Sr3SSe2 (P-6m2)

Sr3SSe2 was built from Ca3SSe2 (P-6m2; itself a randomly generated crystal) by rearranging the S and Se atoms into a pattern of space group P-6m2, then replacing Ca by Sr.

VASP relaxed the cell in PBE, with PBE PAW potentials (S, Se, Sr_sv), a 450 eV cutoff, Gaussian smearing of 0.02 eV. That geometry also served for the hybrid HSE06@PBE (GPAW) and r2SCAN+D4 (VASP). A copy was also relaxed with the machine-learned potential PET-OMat-S+D3(BJ).

Computing times, on virtual CPUs of a shared server
Method | k-points | One run
PBE (VASP) | 7×7×1 | not given
r2SCAN+D4 (VASP) | 7×7×1 | not given
HSE06@PBE (GPAW) | 4×4×1 | 89 s on 4 CPUs
PET-OMat-S+D3(BJ) | n/a | under 1 s on 1 CPU
One run is the wall time to compute the 12-atom cell from scratch, at fixed geometry with those k-points, plus any analysis of its bands, orbitals and charges, which differs between methods.

The formation energy's elemental references include the S8 molecule.

Hexagonal, P-6m2 (No. 187), with a = 4.333 Å, c = 22.343 Å
Se 2g (0, 0, 0.2450), 2i (2/3, 1/3, 0.4142)
Sr 2h (1/3, 2/3, 0.1590), 2h (1/3, 2/3, 0.3310), 1a (0, 0, 0), 1b (0, 0, 1/2)
S 2i (2/3, 1/3, 0.0813)

Property | Method and value
Band gap (eV) | PBE gives 2.21, HSE06@PBE gives 3.15, r2SCAN+D4 gives 2.58
Formation energy (eV/atom) | PBE gives −2.025, PET-OMat-S+D3(BJ) gives −2.117
Volume per atom (Å³) | PBE gives 30.27, PET-OMat-S+D3(BJ) gives 29.12
Bulk modulus (GPa) | PBE gives 43, PET-OMat-S+D3(BJ) gives 45
Harmonic-mean electron mass (m_e) | PBE gives 0.620, r2SCAN+D4 gives 0.648
Harmonic-mean hole mass (m_e) | PBE gives 0.89, r2SCAN+D4 gives 0.93
Shear modulus (GPa) | PBE gives 26, PET-OMat-S+D3(BJ) gives 27

In PBE the gap is indirect; the valence edge is mainly Se p; the conduction edge is mainly Sr d.

At 0 K, PBE finds no imaginary vibration at the zone centre.